Relaxed crystal structures

CsCrF3 (I4/mcm), relaxed in r2SCAN+rVV10:
{"group": "I4/mcm", "cell": {"a": 6.36, "c": 8.081}, "sites": [["Cs", "4a", 0, 0, 0.25], ["Cr", "4d", 0, 0.5, 0], ["F", "4b", 0, 0.5, 0.25], ["F", "8h", 0.2176, 0.7176, 0]]}

AlCrO3 (R32), relaxed in r2SCAN+rVV10:
{"group": "R32", "cell": {"a": 4.87, "c": 13.168}, "sites": [["Cr", "6c", 0, 0, 0.0985], ["Al", "6c", 0, 0, 0.3992], ["O", "9d", 0.3201, 0, 0], ["O", "9e", 0.7049, 0, 0.5]]}

ScCrO3 (R-3), relaxed in r2SCAN+rVV10:
{"group": "R-3", "cell": {"a": 5.142, "c": 13.874}, "sites": [["Sc", "6c", 0, 0, 0.3605], ["Cr", "6c", 0, 0, 0.1555], ["O", "18f", 0.3076, 0.0136, 0.2469]]}
